Relaxed structures: Pmc21 InGaN2(110) [wurtzite (10-10)] on I4/mmm Bi2O2Se(112)

1 cell of InGaN2(110) on 1 of Bi2O2Se(112), with [001] along [1-10]; the film is strained by +0.8% and −0.5% in the plane and +0.0% along its normal. The learned potential PET-MAD placed the film on the substrate, for up to three pairs of terminations. DFT then relaxed up to 6 Å on each side of the interface, with the rest of the substrate held and the rest of the film rigid, and the same atoms of each slab alone.

The interface (18 Bi, 16 Ga, 16 In, 32 N, 18 O and 9 Se atoms), relaxed in r2SCAN+rVV10:
109
Lattice="5.4935 0 0 0 6.7008 0 0 0 57.6" pbc="T T F"
Bi 2.745 0.804 6.936
Se 5.486 2.231 7.296
O 1.435 5.794 7.274
O 4.054 5.794 7.273
Bi 2.744 4.15 7.908
Bi 5.492 6.309 8.859
Se 2.746 1.183 9.661
O 1.396 4.517 9.678
O 4.093 4.517 9.676
Bi 0.001 2.854 10.362
Bi 2.747 5.119 11.457
Se 0 0.055 12.193
O 1.373 3.405 12.193
O 4.12 3.405 12.193
Bi 2.747 1.692 12.929
Bi 0 3.993 13.963
O 1.373 2.279 14.698
O 4.12 2.279 14.698
Se 2.747 5.63 14.698
Bi 0 0.566 15.434
Bi 2.747 2.867 16.468
O 1.373 1.153 17.204
O 4.12 1.153 17.204
Se 0 4.504 17.204
Bi 2.747 6.141 17.939
Bi 0 1.741 18.973
O 1.373 0.027 19.709
O 4.12 0.027 19.709
Se 2.747 3.378 19.709
Bi 0 5.015 20.445
Bi 2.747 0.615 21.479
Se 0 2.252 22.215
O 1.373 5.602 22.215
O 4.12 5.602 22.215
Bi 2.748 3.916 22.979
Bi 0.016 6.284 23.931
Se 2.728 1.039 24.609
O 1.377 4.541 24.739
O 4.087 4.495 24.792
Bi 0.02 2.884 25.558
Bi 2.741 5.143 26.476
O 1.442 3.379 27.169
Se 0.003 6.683 27.16
O 4.318 3.371 27.419
Bi 2.838 1.716 27.75
In 0.28 3.129 29.224
N 2.337 6.558 29.544
Ga 0.425 6.47 29.6
N 2.417 2.798 29.664
N 5.044 1.357 30.305
In 3.092 4.744 30.335
N 5.272 4.829 30.438
Ga 3.107 1.259 30.632
In 0.379 1.396 32.311
Ga 0.389 4.763 32.349
N 2.339 4.848 32.372
N 2.538 1.272 32.457
N 5.088 6.312 33.219
In 3.128 3.129 33.348
Ga 3.133 6.345 33.323
N 5.301 3.174 33.374
N 2.553 6.338 35.191
In 0.376 6.396 35.224
Ga 0.381 3.097 35.274
N 2.331 3.189 35.321
N 5.077 4.641 36.148
In 3.123 1.433 36.244
Ga 3.127 4.732 36.195
N 5.299 1.49 36.277
In 0.376 4.747 38.125
N 2.553 4.689 38.093
Ga 0.381 1.448 38.176
N 2.331 1.54 38.222
N 5.077 2.993 39.05
Ga 3.127 3.083 39.097
In 3.123 6.486 39.146
N 5.299 6.542 39.179
N 2.553 3.04 40.995
In 0.376 3.098 41.027
Ga 0.381 6.5 41.078
N 2.331 6.592 41.124
N 5.077 1.344 41.952
Ga 3.127 1.434 41.999
In 3.123 4.837 42.048
N 5.299 4.893 42.081
In 0.376 1.449 43.929
N 2.553 1.391 43.897
Ga 0.381 4.851 43.98
N 2.331 4.943 44.026
In 3.123 3.188 44.95
N 5.077 6.396 44.854
Ga 3.127 6.486 44.901
N 5.299 3.245 44.983
N 2.541 6.437 46.792
Ga 0.362 3.205 46.882
N 2.32 3.286 46.934
In 0.359 6.489 46.854
Ga 3.141 4.837 47.745
In 3.132 1.525 47.803
N 5.074 4.735 47.77
N 5.304 1.604 47.862
N 2.509 4.8 49.675
Ga 0.332 1.564 49.838
In 0.352 4.808 49.83
N 2.294 1.634 49.87
Ga 3.266 3.186 50.338
In 3.261 6.588 50.57
N 5.042 3.073 50.677
N 5.3 6.645 50.671

The strained slab of Pmc21 InGaN2(110) [wurtzite (10-10)] alone (16 Ga, 16 In and 32 N atoms), relaxed in r2SCAN+rVV10:
64
Lattice="5.4935 0 0 0 6.7008 0 0 0 34.56" pbc="T T F"
N 2.552 2.935 6.702
N 2.297 6.508 6.691
In 0.511 2.99 6.78
Ga 0.521 6.392 7.043
Ga 3.079 1.315 7.528
N 5.042 1.251 7.503
In 3.104 4.774 7.532
N 5.259 4.77 7.696
N 2.552 1.274 9.51
In 0.384 1.354 9.559
Ga 0.394 4.739 9.619
N 2.327 4.846 9.598
N 5.067 6.292 10.431
In 3.103 3.093 10.511
Ga 3.108 6.372 10.483
N 5.285 3.14 10.577
N 2.551 6.335 12.384
In 0.374 6.393 12.416
Ga 0.379 3.095 12.466
N 2.329 3.186 12.513
N 5.075 4.639 13.341
In 3.121 1.431 13.437
Ga 3.125 4.729 13.388
N 5.297 1.488 13.47
In 0.374 4.745 15.318
N 2.551 4.687 15.286
Ga 0.379 1.446 15.368
N 2.329 1.537 15.415
N 5.075 2.99 16.242
Ga 3.125 3.081 16.29
In 3.121 6.483 16.338
N 5.297 6.54 16.372
N 2.551 3.038 18.188
In 0.374 3.096 18.22
Ga 0.379 6.498 18.27
N 2.329 6.589 18.317
N 5.075 1.342 19.144
Ga 3.125 1.432 19.191
In 3.121 4.834 19.24
N 5.297 4.891 19.274
In 0.374 1.447 21.122
N 2.551 1.389 21.09
Ga 0.379 4.849 21.172
N 2.329 4.941 21.219
N 5.075 6.394 22.046
In 3.121 3.186 22.142
Ga 3.125 6.484 22.093
N 5.297 3.242 22.175
N 2.539 6.434 23.985
In 0.357 6.486 24.046
Ga 0.36 3.203 24.074
N 2.318 3.284 24.127
Ga 3.139 4.835 24.938
In 3.13 1.523 24.996
N 5.072 4.733 24.963
N 5.302 1.601 25.055
N 2.507 4.797 26.867
Ga 0.33 1.561 27.03
In 0.35 4.805 27.023
N 2.292 1.631 27.063
Ga 3.264 3.184 27.53
In 3.259 6.586 27.763
N 5.04 3.071 27.869
N 5.298 6.642 27.864
